Relaxed point defects in CsNdSe2 (P63/mmc)

Each is one defect in a periodic cell, named by the atoms that it adds and removes. Nearby atoms may have rearranged, and its site needn't be the most stable one. Unless it was free, the lattice is the bulk crystal's, which may come from another functional.

Se in place of one Nd atom (Cs14Nd13Se29, charge -3), relaxed in r2SCAN+rVV10:
56
Lattice="8.6934 7.5287 0 -2.1734 11.2931 0 0 0 16.6651" pbc="T T T"
Nd 2.174 3.712 0.002
Se 7.388 6.782 0.632
Se 2.191 6.301 1.522
Se 4.471 10.068 1.618
Se 2.203 13.764 1.61
Se 6.535 13.903 1.607
Se 0.055 2.812 1.745
Se 0.285 9.922 1.701
Se 5.866 5.915 2.199
Cs 6.661 8.779 4.02
Cs -0.041 12.451 3.985
Cs 6.565 16.447 4.004
Cs -0.018 5.259 4.096
Cs 2.383 8.681 4.083
Cs 4.379 12.592 4.072
Cs 3.83 4.731 4.261
Se 0.044 2.53 6.689
Se 6.498 6.282 6.683
Se 0.007 10.023 6.694
Se 4.387 10.048 6.7
Se 6.513 13.843 6.712
Se 2.152 6.294 6.807
Se 2.17 13.757 6.753
Nd 4.371 7.548 8.336
Nd -2.168 11.295 8.309
Nd 2.18 11.263 8.314
Nd 6.55 11.301 8.296
Nd 4.352 15.084 8.312
Nd 2.187 3.75 8.371
Nd -0.02 7.547 8.354
Se 0.026 5.005 9.929
Se 4.376 5.049 9.939
Se 2.171 8.774 9.934
Se 6.542 8.81 9.929
Se 0.025 12.528 9.938
Se 4.361 12.557 9.858
Se 6.509 16.324 9.951
Cs 4.183 10.207 12.514
Cs 6.541 13.56 12.508
Cs 0.084 2.452 12.607
Cs 2.216 6.298 12.558
Cs 6.63 6.366 12.646
Cs 0.003 10.079 12.608
Cs 2.36 13.907 12.556
Se 6.334 9.067 14.805
Se 6.635 16.016 14.795
Se 0.242 12.656 14.935
Se 0.097 5.007 15.012
Se 4.389 5.079 15.047
Se 2.247 8.785 15.029
Se 4.397 12.629 15.116
Nd 0.033 7.618 16.619
Nd 2.16 11.321 16.643
Nd 6.611 11.283 16.629
Nd 4.46 15.221 16.648
Nd 4.534 7.556 16.661

Se in place of one Nd atom (Cs14Nd13Se29, charge -2, atomic moments summing to 0.6 μB), loosely relaxed in r2SCAN+rVV10:
56
Lattice="8.6934 7.5287 0 -2.1734 11.2931 0 0 0 16.6651" pbc="T T T"
Nd 2.127 3.673 0.003
Nd 0.049 7.593 0.041
Nd 2.12 11.301 -0.001
Nd 6.586 11.301 0.032
Se 7.457 6.719 0.073
Se 2.23 6.275 1.559
Se 4.424 10.033 1.599
Se 2.201 13.791 1.618
Se 6.494 13.893 1.609
Se 0.001 2.746 1.736
Se 0.22 9.93 1.718
Se 6.192 6.118 2.021
Cs -0.04 12.501 4.037
Cs 0.018 5.202 4.127
Cs 2.349 8.712 4.123
Cs 6.605 8.864 4.122
Cs 4.366 12.557 4.103
Cs 6.605 16.375 4.106
Cs 4.123 4.888 4.229
Se 0.04 2.535 6.722
Se 6.521 6.293 6.699
Se 0.022 10.04 6.723
Se 4.382 10.058 6.733
Se 2.179 13.784 6.737
Se 6.522 13.828 6.73
Se 2.179 6.292 6.782
Nd 4.375 7.551 8.346
Nd -2.156 11.305 8.33
Nd 2.186 11.288 8.327
Nd 6.553 11.304 8.328
Nd 4.358 15.084 8.323
Nd 2.196 3.764 8.358
Nd 0.001 7.545 8.352
Se 0.03 5.016 9.943
Se 4.375 5.048 9.945
Se 2.178 8.785 9.941
Se 0.028 12.545 9.946
Se 4.366 12.564 9.893
Se 6.548 8.806 9.954
Se 6.525 16.325 9.956
Cs 2.172 6.288 12.535
Cs 4.234 10.144 12.502
Cs 6.541 13.66 12.507
Cs 2.295 13.857 12.529
Cs 0.078 2.476 12.603
Cs 6.562 6.327 12.592
Cs 0.003 10.087 12.587
Se 6.367 8.996 14.874
Se 6.6 16.097 14.878
Se 0.041 5.033 15.046
Se 4.304 5.027 15.022
Se 2.209 8.77 15.037
Se 0.194 12.62 14.967
Se 4.382 12.58 15.088
Nd 4.445 7.523 16.609
Nd 4.36 15.12 16.605

Cs in place of one Se atom (Cs15Nd14Se27, charge +1), loosely relaxed in r2SCAN+rVV10:
56
Lattice="8.6934 7.5287 0 -2.1734 11.2931 0 0 0 16.6651" pbc="T T T"
Nd 0.064 7.408 0.057
Nd 4.423 7.608 0.062
Nd 2.049 11.286 0.051
Nd 4.35 15.058 0.077
Se 2.211 6.12 1.617
Se -0.115 10.002 1.64
Se 6.575 13.624 1.635
Se 2.109 13.804 1.645
Cs -0.04 2.623 1.65
Se 6.621 6.321 1.672
Se 4.375 10.082 1.651
Cs 2.167 8.757 4.133
Cs 4.382 4.992 4.184
Cs 4.345 12.566 4.173
Cs 6.5 16.25 4.189
Cs 0.027 5.218 4.341
Cs 6.363 8.686 4.324
Cs 0.148 12.434 4.298
Se 0.005 2.504 6.636
Se 0.002 9.994 6.735
Se 4.318 10.036 6.74
Se 6.514 6.246 6.758
Se 2.205 6.285 6.752
Se 2.19 13.789 6.755
Se 6.51 13.803 6.767
Nd 2.19 3.76 8.34
Nd -2.17 11.27 8.332
Nd 6.514 11.286 8.338
Nd 0.013 7.516 8.378
Nd 4.355 7.531 8.376
Nd 2.162 11.276 8.368
Nd 4.348 15.05 8.386
Se 0.019 4.976 9.929
Se 6.55 8.796 9.93
Se -0.033 12.538 9.928
Se 4.342 5.031 9.966
Se 2.182 8.77 9.974
Se 4.334 12.512 9.961
Se 6.55 16.3 9.969
Cs 6.63 6.35 12.449
Cs 6.535 13.659 12.443
Cs 2.046 13.853 12.429
Cs -0.009 2.509 12.518
Cs 2.126 6.281 12.545
Cs 4.364 9.97 12.528
Cs 0.068 10.057 12.524
Se 4.586 5.196 14.927
Se 4.062 12.678 14.906
Se 6.585 16.024 14.915
Se 2.203 8.778 15.108
Se 0.006 4.895 15.158
Se 6.646 8.875 15.21
Se -0.138 12.599 15.163
Nd 2.592 3.933 16.367
Nd 6.084 11.506 16.379
Nd 6.529 18.349 16.365

Cs in place of one Se atom (Cs15Nd14Se27, charge +3), relaxed in r2SCAN+rVV10:
56
Lattice="8.6934 7.5287 0 -2.1734 11.2931 0 0 0 16.6651" pbc="T T T"
Nd 0.082 7.398 0.059
Nd 4.418 7.645 0.059
Nd 2.036 11.283 0.059
Nd 4.349 15.047 0.132
Se 2.24 6.147 1.602
Se 6.652 6.357 1.593
Se -0.143 10.047 1.587
Se 4.422 10.142 1.596
Se 6.535 13.649 1.599
Se 2.038 13.857 1.607
Cs 0 2.45 1.731
Cs 2.17 8.774 4.222
Cs 4.392 5.006 4.265
Cs 4.335 12.572 4.271
Cs 6.501 16.272 4.271
Cs 0.017 5.199 4.405
Cs 6.33 8.677 4.422
Cs 0.18 12.424 4.42
Se 0 2.493 6.63
Se 2.204 6.286 6.743
Se 0.007 9.991 6.749
Se 4.309 10.04 6.749
Se 6.513 6.242 6.772
Se 2.198 13.795 6.769
Se 6.509 13.807 6.765
Nd 2.184 3.758 8.326
Nd -2.169 11.272 8.331
Nd 6.515 11.283 8.326
Nd 0.013 7.509 8.368
Nd 4.348 7.527 8.372
Nd 2.165 11.276 8.373
Nd 4.351 15.044 8.385
Se 0.018 4.976 9.917
Se 6.543 8.796 9.922
Se -0.026 12.54 9.924
Se 4.338 5.025 9.957
Se 2.178 8.769 9.971
Se 4.34 12.512 9.957
Se 6.55 16.296 9.958
Cs 0.003 2.504 12.417
Cs 2.133 6.285 12.445
Cs 6.607 6.32 12.363
Cs 0.045 10.048 12.44
Cs 4.347 9.981 12.447
Cs 6.535 13.675 12.365
Cs 2.082 13.836 12.368
Se 4.623 5.191 14.976
Se 4.06 12.684 14.972
Se 6.548 15.963 14.965
Se 0.016 4.861 15.214
Se 2.177 8.774 15.159
Se 6.646 8.858 15.205
Se -0.121 12.603 15.196
Nd 2.565 3.985 16.329
Nd 6.131 11.509 16.329
Nd 6.528 18.356 16.299

Cs in place of one Se atom (Cs15Nd14Se27, charge +2, atomic moments summing to 0.4 μB), loosely relaxed in r2SCAN+rVV10:
56
Lattice="8.6934 7.5287 0 -2.1734 11.2931 0 0 0 16.6651" pbc="T T T"
Nd 0.072 7.397 0.055
Nd 4.419 7.621 0.065
Nd 2.041 11.279 0.058
Nd 4.348 15.052 0.101
Se 2.223 6.123 1.612
Se -0.121 10.013 1.627
Se 4.396 10.11 1.628
Se 6.563 13.624 1.619
Se 2.076 13.822 1.63
Cs -0.022 2.608 1.695
Se 6.627 6.333 1.651
Cs 4.381 4.992 4.223
Cs 2.179 8.761 4.172
Cs 4.342 12.57 4.215
Cs 6.497 16.252 4.222
Cs 0.149 12.438 4.341
Cs 0.018 5.214 4.372
Cs 6.365 8.689 4.357
Se 0.002 2.506 6.63
Se 0.005 9.995 6.75
Se 4.319 10.038 6.742
Se 6.516 6.243 6.763
Se 2.208 6.285 6.753
Se 2.186 13.794 6.755
Se 6.509 13.804 6.769
Nd 2.184 3.756 8.336
Nd 6.515 11.285 8.336
Nd 6.518 18.811 8.332
Nd 0.013 7.504 8.377
Nd 4.358 7.532 8.375
Nd 2.172 11.285 8.368
Nd 4.344 15.04 8.382
Se 0.018 4.972 9.931
Se 6.545 8.801 9.93
Se -0.029 12.533 9.924
Se 4.34 5.032 9.96
Se 2.178 8.774 9.968
Se 4.341 12.512 9.965
Se 6.549 16.303 9.953
Cs 6.629 6.344 12.406
Cs 6.534 13.674 12.404
Cs 2.053 13.846 12.39
Cs -0.002 2.498 12.473
Cs 2.13 6.282 12.499
Cs 4.359 9.971 12.486
Cs 0.056 10.055 12.493
Se 4.613 5.199 14.943
Se 4.05 12.68 14.925
Se 6.575 16.001 14.939
Se 2.195 8.772 15.126
Se 0.007 4.869 15.182
Se 6.648 8.859 15.214
Se -0.137 12.589 15.182
Nd 2.588 3.953 16.341
Nd 6.095 11.506 16.346
Nd 6.526 18.344 16.358

Cs in place of one Nd atom (Cs15Nd13Se28, charge -2), relaxed in r2SCAN+rVV10:
56
Lattice="8.6934 7.5287 0 -2.1734 11.2931 0 0 0 16.6651" pbc="T T T"
Nd 2.187 3.754 -0.001
Se 2.175 6.277 1.57
Se 4.408 10.054 1.622
Se 2.158 13.748 1.628
Se 6.483 13.844 1.627
Se 0.026 2.858 1.767
Se 6.211 6.113 1.77
Se 0.3 9.849 1.768
Cs 6.582 8.775 4.079
Cs -0.029 12.499 4.08
Cs 4.348 12.552 4.121
Cs 6.502 16.368 4.076
Cs 4.168 4.914 4.163
Cs 0.004 5.226 4.165
Cs 2.362 8.678 4.163
Se 0.019 2.516 6.707
Se 6.509 6.29 6.705
Se -0.005 10.021 6.706
Se 4.373 10.046 6.725
Se 2.165 13.78 6.726
Se 6.505 13.823 6.726
Se 2.174 6.275 6.788
Nd 2.184 3.749 8.345
Nd -0.013 7.532 8.344
Nd 4.361 7.543 8.344
Nd -2.17 11.294 8.329
Nd 2.165 11.278 8.312
Nd 6.542 11.291 8.314
Nd 4.342 15.076 8.311
Se 0.022 5 9.931
Se 4.361 5.043 9.932
Se 2.155 8.777 9.933
Se 4.352 12.548 9.866
Se 6.508 16.306 9.949
Se 6.53 8.801 9.95
Se 0.019 12.535 9.951
Cs 2.18 6.272 12.534
Cs 4.164 10.145 12.493
Cs 6.525 13.592 12.49
Cs 2.364 13.91 12.493
Cs 0.026 2.455 12.578
Cs 6.558 6.323 12.576
Cs -0.052 10.047 12.577
Se 6.228 8.976 14.887
Se 0.321 12.711 14.885
Se 6.503 15.963 14.888
Se 0.048 4.977 15.031
Se 4.371 5.074 15.029
Se 2.122 8.767 15.035
Se 4.355 12.545 15.085
Nd -0.009 7.528 16.662
Nd 4.361 7.536 16.661
Cs -2.169 11.294 16.658
Nd 2.17 11.286 16.66
Nd 6.538 11.295 16.66
Nd 4.344 15.067 16.658

Cs in place of one Nd atom (Cs15Nd13Se28, charge -1, atomic moments summing to 0.6 μB), relaxed in r2SCAN+rVV10:
56
Lattice="8.6934 7.5287 0 -2.1734 11.2931 0 0 0 16.6651" pbc="T T T"
Nd 0.013 7.519 0.021
Nd 4.309 15.068 0.051
Se 2.166 6.235 1.579
Se 4.402 10.058 1.614
Se 2.14 13.747 1.624
Se 6.5 13.828 1.63
Se 0.035 2.863 1.728
Se 6.21 6.125 1.772
Se 0.299 9.855 1.756
Cs 6.573 8.783 4.113
Cs -0.025 12.5 4.117
Cs 4.342 12.55 4.144
Cs 6.505 16.364 4.11
Cs 4.183 4.918 4.2
Cs -0.001 5.192 4.215
Cs 2.344 8.683 4.194
Se 0.021 2.514 6.706
Se 6.509 6.291 6.705
Se -0.004 10.021 6.707
Se 4.37 10.045 6.726
Se 2.166 13.78 6.729
Se 6.505 13.821 6.728
Se 2.174 6.274 6.79
Nd 2.184 3.745 8.347
Nd -0.014 7.533 8.343
Nd 4.364 7.544 8.344
Nd -2.17 11.294 8.328
Nd 2.164 11.279 8.313
Nd 6.542 11.289 8.313
Nd 4.343 15.077 8.309
Se 0.022 5.001 9.929
Se 4.361 5.043 9.927
Se 2.157 8.777 9.93
Se 4.354 12.549 9.866
Se 6.507 16.308 9.95
Se 6.531 8.801 9.95
Se 0.019 12.531 9.951
Cs 6.529 13.63 12.441
Cs 0.023 2.458 12.546
Cs 2.187 6.272 12.512
Cs 6.553 6.323 12.539
Cs -0.045 10.039 12.543
Cs 4.184 10.14 12.462
Cs 2.346 13.905 12.456
Se 6.229 8.968 14.9
Se 0.32 12.698 14.883
Se 6.493 15.958 14.927
Se 0.029 4.995 15.026
Se 4.389 5.076 15.032
Se 2.127 8.765 15.043
Se 4.363 12.588 15.077
Nd 2.22 3.755 16.605
Nd 6.516 11.303 16.635
Nd 4.359 7.544 16.66
Cs -2.169 11.293 16.659
Nd 2.171 11.278 16.661

Nd in place of one Se atom (Cs14Nd15Se27, charge +1, atomic moments summing to 1.7 μB), loosely relaxed in r2SCAN+rVV10:
56
Lattice="8.6934 7.5287 0 -2.1734 11.2931 0 0 0 16.6651" pbc="T T T"
Nd 0.027 7.494 0.025
Nd 4.348 7.463 0.014
Nd 2.088 11.217 0.028
Nd 4.424 15.02 0.025
Se 2.203 6.108 1.588
Se 6.547 6.253 1.63
Se -0.054 9.992 1.643
Se 4.323 9.987 1.607
Se 6.524 13.64 1.59
Se 2.175 13.76 1.61
Nd 0.02 4.097 1.707
Cs 4.358 4.978 4.204
Cs 2.186 8.728 4.2
Cs 6.52 8.76 4.202
Cs -0.007 12.527 4.21
Cs 4.343 12.508 4.208
Cs 6.487 16.259 4.205
Cs -0.009 5.234 4.67
Se -0.003 10.008 6.74
Se -0.002 2.518 6.771
Se 2.224 6.291 6.827
Se 6.513 6.265 6.753
Se 4.353 10.036 6.751
Se 2.164 13.8 6.759
Se 6.464 13.827 6.835
Nd 2.174 11.284 8.345
Nd 6.52 18.808 8.342
Nd 2.182 3.75 8.395
Nd 0.006 7.54 8.412
Nd 4.378 7.544 8.381
Nd 6.505 11.287 8.394
Nd 4.31 15.068 8.392
Se -0.012 12.518 9.948
Se 0.002 5.007 9.985
Se 4.337 5.045 9.991
Se 2.184 8.778 9.968
Se 6.545 8.789 9.968
Se 4.334 12.538 9.981
Se 6.529 16.299 9.967
Cs 6.618 6.286 12.433
Cs 2.114 13.804 12.413
Cs 0 2.485 12.506
Cs 2.141 6.244 12.525
Cs 0.029 10 12.48
Cs 4.312 9.987 12.476
Cs 6.538 13.759 12.519
Se 4.567 5.092 14.922
Se 4.14 12.612 14.943
Se 6.498 8.677 15.015
Se -0.01 12.424 15.011
Se 2.171 8.719 15.076
Se 6.569 16.292 15.08
Se 0.004 4.798 15.3
Nd 2.565 3.684 16.325
Nd 6.145 11.205 16.363
Nd 6.497 18.762 16.626

Nd in place of one Se atom (Cs14Nd15Se27, charge +3, atomic moments summing to 0.9 μB), relaxed in r2SCAN+rVV10:
56
Lattice="8.6934 7.5287 0 -2.1734 11.2931 0 0 0 16.6651" pbc="T T T"
Nd 4.506 15.014 0.021
Nd 6.433 18.408 0.044
Nd 4.359 7.471 0.243
Nd 1.762 11.266 0.192
Nd -0.25 3.448 0.274
Se 6.726 13.291 1.306
Se 2.113 5.896 1.516
Se 2.402 13.745 1.649
Se -0.162 9.767 1.68
Se 6.511 6.141 1.753
Se 3.941 9.884 1.914
Cs 0.024 12.517 4.25
Cs 4.309 4.976 4.304
Cs 6.543 8.79 4.284
Cs 4.436 12.57 4.318
Cs 6.479 16.186 4.324
Cs 0.027 5.005 4.372
Cs 1.995 8.614 4.373
Se 0.018 2.511 6.736
Se 6.534 6.278 6.713
Se -0.018 10.032 6.749
Se 4.358 10.057 6.706
Se 2.198 13.81 6.733
Se 2.176 6.249 6.788
Se 6.576 13.8 6.786
Nd 4.372 7.56 8.298
Nd -2.168 11.284 8.326
Nd 2.187 11.31 8.314
Nd 4.382 15.066 8.346
Nd 2.197 3.76 8.352
Nd 0.035 7.533 8.409
Nd 6.541 11.305 8.366
Se 4.419 5.073 9.891
Se 2.223 8.841 9.924
Se 6.523 8.801 9.926
Se -0.012 12.527 9.922
Se 0.063 5.014 9.996
Se 4.335 12.568 9.957
Se 6.566 16.307 9.974
Cs 2.456 6.467 12.349
Cs 1.966 13.999 12.279
Cs -0.021 2.467 12.385
Cs 6.723 6.382 12.352
Cs 4.39 10.082 12.404
Cs 6.525 13.705 12.441
Cs 0.116 10.102 12.452
Se 0.551 5.04 14.79
Se 3.702 12.797 14.891
Se 4.851 5.328 14.982
Se 6.658 16.151 15.016
Se 2.367 8.892 15.221
Se -0.383 12.651 15.365
Se 6.636 8.998 15.488
Nd 2.924 3.838 16.309
Nd 0.183 7.41 16.523
Nd 5.259 11.241 16.569

Nd in place of one Se atom (Cs14Nd15Se27, charge +5), relaxed in r2SCAN+rVV10:
56
Lattice="8.6934 7.5287 0 -2.1734 11.2931 0 0 0 16.6651" pbc="T T T"
Nd 0.15 7.351 0.1
Nd 4.42 7.708 0.133
Nd 1.984 11.245 0.235
Nd -0.267 2.608 0.427
Nd 4.378 15.053 0.373
Se 4.522 10.276 1.492
Se 6.611 13.427 1.535
Se 2.341 6.146 1.587
Se -0.188 9.87 1.602
Se 6.702 6.448 1.656
Se 2.06 13.883 1.705
Cs 2.205 8.786 4.307
Cs 4.355 12.559 4.348
Cs 0.057 5.06 4.4
Cs 4.395 5.053 4.371
Cs 6.478 8.818 4.411
Cs -0.008 12.484 4.384
Cs 6.515 16.236 4.354
Se 0.004 2.513 6.721
Se 2.192 6.292 6.742
Se 6.531 6.29 6.75
Se 0.001 10.012 6.731
Se 4.342 10.05 6.744
Se 2.171 13.796 6.735
Se 6.537 13.79 6.758
Nd 2.189 3.769 8.324
Nd 4.354 7.551 8.347
Nd -2.167 11.283 8.333
Nd 2.163 11.284 8.331
Nd 6.524 11.295 8.345
Nd 4.351 15.058 8.329
Nd 0.021 7.519 8.35
Se 0.038 5.001 9.944
Se 4.363 5.056 9.924
Se 6.532 8.806 9.946
Se -0.01 12.529 9.919
Se 4.315 12.542 9.933
Se 6.55 16.291 9.94
Se 2.177 8.788 9.967
Cs 6.499 13.686 12.241
Cs 2.047 13.913 12.23
Cs 0.049 2.482 12.302
Cs 6.633 6.305 12.274
Cs 2.201 6.309 12.389
Cs 0.029 10.036 12.394
Cs 4.303 10.036 12.358
Se 3.641 12.885 15.029
Se 6.567 15.686 15.023
Se 4.873 5.321 15.068
Se 2.196 8.815 15.222
Se 6.733 8.944 15.235
Se 0.079 4.717 15.261
Se -0.34 12.685 15.569
Nd 5.832 11.727 16.045
Nd 6.507 18.07 16.317
Nd 2.83 4.077 16.357

Nd in place of one Se atom (Cs14Nd15Se27, charge -1), loosely relaxed in r2SCAN+rVV10:
56
Lattice="8.6934 7.5287 0 -2.1734 11.2931 0 0 0 16.6651" pbc="T T T"
Nd 2.225 11.259 0.006
Se 6.504 13.686 1.497
Se 6.521 6.232 1.62
Se 0.006 9.969 1.603
Se 4.582 10.077 1.584
Se 2.169 13.774 1.563
Se 1.837 5.903 1.702
Nd 7.963 11.197 2.076
Cs 4.308 4.963 4.127
Cs 2.259 8.751 4.092
Cs 0.055 12.536 4.15
Cs 6.518 16.225 4.115
Cs 4.353 12.551 4.175
Cs 6.543 8.632 4.262
Cs 0.093 5.354 4.655
Se 0.024 2.517 6.726
Se 6.539 6.234 6.742
Se 0.022 9.999 6.682
Se 4.387 10.024 6.721
Se 2.184 13.812 6.727
Se 2.291 6.317 6.817
Se 6.471 13.826 6.804
Nd -2.139 11.292 8.313
Nd 2.199 11.293 8.302
Nd 2.192 3.754 8.365
Nd 0.029 7.547 8.375
Nd 4.407 7.546 8.388
Nd 6.544 11.3 8.364
Nd 4.347 15.053 8.382
Se 2.203 8.816 9.936
Se 0.031 12.514 9.925
Se 6.558 16.327 9.945
Se 0.037 5.026 9.957
Se 4.367 5.019 9.959
Se 6.579 8.782 9.958
Se 4.339 12.522 9.956
Cs 6.49 13.815 12.447
Cs 0.037 2.45 12.463
Cs 6.555 6.186 12.477
Cs 2.285 6.357 12.459
Cs 0.046 9.968 12.513
Cs 4.345 10.012 12.498
Cs 2.099 13.817 12.463
Se 0.089 5.1 14.759
Se 6.493 8.603 14.936
Se 4.21 12.578 14.885
Se 4.339 5.03 15.046
Se 0.008 12.427 15.007
Se 6.531 16.3 15.049
Se 2.228 8.74 15.114
Nd 6.528 11.31 16.191
Nd 2.135 3.675 16.469
Nd 0.002 7.448 16.6
Nd 4.428 7.505 16.649
Nd -2.171 11.28 16.634
Nd 4.342 14.988 16.609

Nd in place of one Se atom (Cs14Nd15Se27, charge -3), relaxed in r2SCAN+rVV10:
56
Lattice="8.6934 7.5287 0 -2.1734 11.2931 0 0 0 16.6651" pbc="T T T"
Nd 2.043 3.674 0.026
Nd -0.002 0.214 0.084
Nd 6.662 11.21 0.055
Se 2.155 6.285 1.607
Se 6.456 6.251 1.629
Se 0.04 10.029 1.616
Se 4.307 10.002 1.623
Se 2.234 13.766 1.625
Se 6.534 13.855 1.624
Nd -0.012 2.526 1.932
Cs 4.278 4.956 4.111
Cs 2.16 8.769 4.137
Cs 4.428 12.519 4.113
Cs 6.501 16.402 4.107
Cs -0.012 5.257 4.205
Cs 6.299 8.665 4.187
Cs 0.226 12.438 4.186
Se -0.001 2.513 6.659
Se 6.51 6.243 6.745
Se 2.185 6.275 6.748
Se -0.006 10.015 6.749
Se 6.499 13.814 6.748
Se 4.335 10.028 6.758
Se 2.184 13.794 6.762
Nd -0.004 0.025 8.322
Nd 2.151 3.747 8.336
Nd 6.538 11.283 8.329
Nd -0.007 7.531 8.361
Nd 4.35 7.515 8.368
Nd 2.179 11.291 8.355
Nd 4.345 15.054 8.363
Se 0 5.032 9.958
Se 4.336 5.015 9.968
Se 2.176 8.785 9.965
Se 6.523 8.789 9.952
Se 0.005 12.549 9.956
Se 4.366 12.55 9.969
Se 6.519 16.338 9.962
Cs 0.002 2.512 12.562
Cs 2.194 6.27 12.554
Cs 6.511 6.252 12.571
Cs -0.014 10.014 12.558
Cs 4.345 10.065 12.552
Cs 2.21 13.797 12.563
Cs 6.515 13.838 12.569
Se 0.005 5.08 14.978
Se 2.185 8.785 15.029
Se 6.468 8.758 14.981
Se 0.052 12.517 14.976
Se 4.313 4.984 15.071
Se 4.406 12.535 15.065
Se 6.519 16.383 15.091
Nd 2.196 11.303 16.649
Nd -0.019 7.544 16.655
Nd 4.35 7.511 16.66
Nd 4.351 15.059 16.659

Nd in place of one Se atom (Cs14Nd15Se27, charge +2, atomic moments summing to 0.8 μB), loosely relaxed in r2SCAN+rVV10:
56
Lattice="8.6934 7.5287 0 -2.1734 11.2931 0 0 0 16.6651" pbc="T T T"
Nd 0.031 7.538 0.009
Nd 4.346 7.474 0.039
Nd 2.079 11.217 0.047
Nd 4.437 15.028 0.049
Se 2.123 6.068 1.577
Se 6.527 6.241 1.641
Se 4.329 9.997 1.606
Se 6.598 13.604 1.574
Se 2.181 13.77 1.596
Nd 0.02 3.926 1.672
Se -0.046 9.977 1.66
Cs 4.338 4.976 4.242
Cs 2.205 8.737 4.219
Cs 4.352 12.526 4.237
Cs 6.476 16.261 4.233
Cs 6.484 8.741 4.251
Cs 0.042 12.49 4.254
Cs -0.003 5.312 4.665
Se -0.003 2.537 6.696
Se 6.507 6.266 6.749
Se 0.005 10.002 6.728
Se 4.349 10.04 6.746
Se 2.219 6.302 6.819
Se 2.168 13.799 6.759
Se 6.472 13.835 6.827
Nd -2.169 11.283 8.318
Nd 2.175 11.284 8.346
Nd 2.18 3.756 8.376
Nd 0.006 7.545 8.418
Nd 4.374 7.549 8.381
Nd 6.505 11.293 8.378
Nd 4.314 15.069 8.392
Se 6.555 8.794 9.948
Se -0.02 12.525 9.931
Se 0.002 5.003 9.976
Se 4.335 5.044 9.985
Se 2.184 8.784 9.976
Se 4.338 12.539 9.978
Se 6.529 16.317 9.96
Cs 6.633 6.301 12.417
Cs 4.317 9.989 12.447
Cs 2.101 13.81 12.378
Cs -0.004 2.477 12.471
Cs 2.14 6.252 12.499
Cs 0.023 10.018 12.469
Cs 6.535 13.773 12.486
Se 4.622 5.125 14.946
Se 4.084 12.655 14.96
Se 2.181 8.719 15.097
Se 6.516 8.678 15.077
Se -0.043 12.438 15.059
Se 6.565 16.25 15.082
Se 0.003 4.759 15.382
Nd 2.625 3.703 16.281
Nd 6.076 11.227 16.321
Nd 6.5 18.702 16.648

Nd in place of one Se atom (Cs14Nd15Se27, charge +4, atomic moments summing to 0.6 μB), relaxed in r2SCAN+rVV10:
56
Lattice="8.6934 7.5287 0 -2.1734 11.2931 0 0 0 16.6651" pbc="T T T"
Nd -0.121 3.521 0.241
Nd 4.555 14.985 0.152
Nd 4.361 7.492 0.304
Nd 1.738 11.26 0.287
Se 6.747 13.242 1.295
Se 2.105 5.738 1.418
Se -0.254 9.753 1.658
Se 2.286 13.815 1.674
Se 6.533 6.173 1.804
Se 3.975 9.955 1.924
Cs 4.289 5.004 4.331
Cs 6.518 8.808 4.333
Cs 0.032 12.495 4.33
Cs 4.42 12.598 4.326
Cs 0.021 5.043 4.406
Cs 2.004 8.626 4.38
Cs 6.485 16.194 4.367
Se 0.02 2.513 6.72
Se 6.529 6.286 6.714
Se 4.35 10.063 6.7
Se 2.191 13.81 6.732
Se 2.171 6.254 6.788
Se -0.015 10.024 6.753
Se 6.577 13.799 6.786
Nd 4.366 7.567 8.296
Nd -2.169 11.283 8.322
Nd 2.183 11.306 8.312
Nd 4.38 15.068 8.329
Nd 2.193 3.761 8.35
Nd 0.039 7.526 8.412
Nd 6.542 11.306 8.355
Se 4.416 5.076 9.877
Se 2.224 8.842 9.932
Se 6.519 8.811 9.915
Se -0.013 12.523 9.919
Se 4.334 12.563 9.937
Se 0.061 5.003 9.998
Se 6.569 16.302 9.956
Cs 2.023 13.977 12.203
Cs 6.731 6.378 12.281
Cs 2.461 6.466 12.33
Cs -0.012 2.424 12.362
Cs 0.112 10.084 12.437
Cs 4.382 10.094 12.395
Cs 6.496 13.692 12.383
Se 0.472 5.028 14.731
Se 5.022 5.438 15.024
Se 3.544 12.892 15.003
Se 6.657 16.022 14.986
Se 2.382 8.917 15.262
Se 6.683 9.026 15.545
Se -0.454 12.649 15.517
Nd 3.087 3.809 16.109
Nd 0.207 7.411 16.522
Nd 5.25 11.245 16.501
Nd 6.359 18.283 16.582

Nd in place of one Se atom (Cs14Nd15Se27, charge -2, atomic moments summing to 0.6 μB), loosely relaxed in r2SCAN+rVV10:
56
Lattice="8.6934 7.5287 0 -2.1734 11.2931 0 0 0 16.6651" pbc="T T T"
Nd 4.318 7.426 0.025
Nd 2.168 11.212 0.02
Nd 4.376 14.971 0.023
Nd 6.517 18.78 0.038
Se 2.085 6.026 1.6
Se 4.37 9.957 1.588
Se 6.618 13.561 1.614
Se 2.155 13.738 1.6
Se 6.5 6.19 1.661
Se -0.006 9.931 1.661
Nd 0.014 3.671 2.13
Cs 4.383 12.503 4.144
Cs 4.288 4.941 4.17
Cs 6.474 8.744 4.199
Cs 2.257 8.776 4.154
Cs 0.048 12.499 4.189
Cs 6.448 16.317 4.173
Cs -0.007 5.675 4.642
Se 0.002 2.574 6.694
Se 6.502 6.271 6.731
Se 0.005 9.988 6.69
Se 4.362 10.037 6.741
Se 2.167 13.801 6.737
Se 2.262 6.316 6.831
Se 6.425 13.852 6.839
Nd 0.012 0.027 8.295
Nd 2.172 11.295 8.332
Nd 2.173 3.775 8.366
Nd 0.006 7.558 8.422
Nd 4.382 7.552 8.399
Nd 6.523 11.316 8.368
Nd 4.299 15.085 8.398
Se 0.002 5.039 9.994
Se 4.34 5.046 10.015
Se 2.188 8.825 9.99
Se 6.561 8.811 9.964
Se -0.004 12.549 9.95
Se 4.321 12.552 9.98
Se 6.518 16.371 9.957
Cs 0.012 2.452 12.498
Cs 6.575 6.245 12.501
Cs 2.216 6.29 12.507
Cs 0.001 9.959 12.523
Cs 4.344 10.001 12.511
Cs 2.125 13.775 12.478
Cs 6.48 13.838 12.5
Se -0.002 5.031 14.874
Se 4.461 5.005 14.988
Se 6.492 8.635 15.029
Se -0.004 12.388 14.998
Se 4.256 12.549 14.973
Se 2.187 8.725 15.054
Se 6.526 16.29 15.083
Nd 2.258 3.66 16.381
Nd 6.446 11.205 16.409
Nd -0.012 7.423 16.65
